Relaxed structures: Pm-3m CoAl(100) on Fm-3m TaC(100)

5 cells of CoAl(100) on 4 of TaC(100), with [02-1] along [011]; the film is strained by +0.1% and +0.1% in the plane and +0.2% along its normal. The learned potential PET-MAD placed the film on the substrate, for up to three pairs of terminations. DFT then relaxed up to 6 Å on each side of the interface, with the rest of the substrate held and the rest of the film rigid, and the same atoms of each slab alone.

The interface (25 Al, 24 C, 25 Co and 24 Ta atoms), relaxed in r2SCAN+rVV10:
98
Lattice="6.3008 0 0 0 6.3008 0 0 0 40.32" pbc="T T F"
C 0.004 0.003 7.319
C 3.154 0.003 7.319
C 0.004 3.153 7.319
C 3.154 3.153 7.319
Ta 1.579 1.579 7.541
Ta 4.73 1.579 7.541
Ta 1.579 4.73 7.541
Ta 4.73 4.73 7.541
C 1.576 1.576 9.599
C 4.726 1.576 9.599
C 1.576 4.726 9.599
C 4.726 4.726 9.599
Ta 0 0 9.678
Ta 3.151 0 9.678
Ta 0 3.15 9.678
Ta 3.151 3.15 9.678
C 0 0 11.85
C 3.15 0 11.85
Ta 1.575 1.575 11.85
Ta 4.726 1.575 11.85
C 0 3.15 11.85
C 3.15 3.15 11.85
Ta 1.575 4.726 11.85
Ta 4.726 4.726 11.85
Ta 3.162 0.01 14.103
C 1.576 1.575 14.075
C 4.723 1.577 14.078
Ta 6.29 3.138 14.102
Ta 3.138 3.164 14.102
C 1.573 4.727 14.077
C 4.727 4.725 14.084
Ta 0.009 6.291 14.103
C 3.153 0.003 16.308
Ta 1.575 1.575 16.307
Ta 4.725 1.576 16.286
C 6.298 3.148 16.308
C 3.147 3.153 16.308
Ta 1.575 4.726 16.286
Ta 4.725 4.726 16.3
C 0.002 6.298 16.308
Ta 3.217 0.074 18.451
C 1.575 1.575 18.498
Ta 6.232 3.078 18.451
Ta 3.077 3.218 18.452
Ta 0.073 6.233 18.451
C 4.725 4.726 18.592
C 4.725 1.575 18.812
C 1.575 4.726 18.812
Co 1.576 1.574 20.391
Co 5.217 0.403 20.502
Co 4.234 2.742 20.503
Co 0.408 4.232 20.503
Co 2.746 5.215 20.502
Al 3.399 0.911 21.86
Al 6.053 2.235 21.86
Al 2.238 3.397 21.86
Al 4.727 4.723 21.852
Al 0.914 6.051 21.86
Co 5.341 0.325 23.284
Co 1.576 1.573 23.29
Co 4.112 2.821 23.285
Co 0.328 4.109 23.285
Co 2.824 5.338 23.284
Al 3.466 0.937 24.69
Al 5.987 2.209 24.69
Al 2.212 3.463 24.69
Al 4.726 4.723 24.681
Al 0.94 5.984 24.69
Co 5.356 0.313 26.105
Co 1.576 1.573 26.105
Co 4.096 2.833 26.105
Co 0.316 4.093 26.105
Co 2.836 5.354 26.105
Al 3.466 0.943 27.516
Al 5.986 2.203 27.516
Al 2.206 3.463 27.516
Al 4.726 4.723 27.516
Al 0.946 5.984 27.516
Co 5.357 0.313 28.917
Co 1.577 1.573 28.917
Co 4.097 2.833 28.917
Co 0.317 4.094 28.917
Co 2.837 5.354 28.917
Al 3.465 0.943 30.308
Al 5.985 2.203 30.308
Al 2.205 3.463 30.308
Al 4.725 4.723 30.308
Al 0.945 5.984 30.308
Co 5.355 0.313 31.762
Co 1.574 1.573 31.762
Co 4.095 2.833 31.762
Co 0.314 4.093 31.762
Co 2.834 5.353 31.762
Al 3.462 0.945 33.084
Al 5.982 2.205 33.084
Al 2.202 3.465 33.084
Al 4.722 4.725 33.084
Al 0.942 5.985 33.084

The strained slab of Pm-3m CoAl(100) alone (25 Al and 25 Co atoms), relaxed in r2SCAN+rVV10:
50
Lattice="6.3008 0 0 0 6.3008 0 0 0 25.6" pbc="T T F"
Co 5.361 0.307 6.555
Co 1.58 1.564 6.552
Co 4.103 2.825 6.552
Co 0.317 4.093 6.552
Co 2.843 5.353 6.552
Al 3.47 0.939 7.822
Al 5.992 2.199 7.819
Al 2.21 3.459 7.816
Al 4.73 4.717 7.821
Al 0.951 5.978 7.821
Co 5.362 0.308 9.278
Co 1.581 1.568 9.278
Co 4.101 2.828 9.278
Co 0.321 4.088 9.278
Co 2.841 5.348 9.278
Al 3.471 0.938 10.662
Al 5.991 2.198 10.662
Al 2.211 3.458 10.662
Al 4.731 4.718 10.662
Al 0.951 5.979 10.662
Co 5.362 0.308 12.08
Co 1.581 1.568 12.08
Co 4.101 2.828 12.08
Co 0.321 4.088 12.08
Co 2.841 5.348 12.08
Al 3.471 0.938 13.491
Al 5.992 2.198 13.491
Al 2.211 3.458 13.491
Al 4.731 4.718 13.491
Al 0.951 5.978 13.491
Co 5.362 0.308 14.892
Co 1.582 1.568 14.892
Co 4.102 2.828 14.892
Co 0.322 4.088 14.892
Co 2.842 5.348 14.892
Al 3.47 0.938 16.283
Al 5.991 2.198 16.283
Al 2.21 3.458 16.283
Al 4.73 4.718 16.283
Al 0.95 5.978 16.283
Co 5.36 0.307 17.737
Co 1.579 1.568 17.737
Co 4.1 2.828 17.737
Co 0.319 4.088 17.737
Co 2.84 5.348 17.737
Al 3.467 0.939 19.058
Al 5.988 2.199 19.058
Al 2.207 3.46 19.058
Al 4.727 4.72 19.058
Al 0.947 5.98 19.058
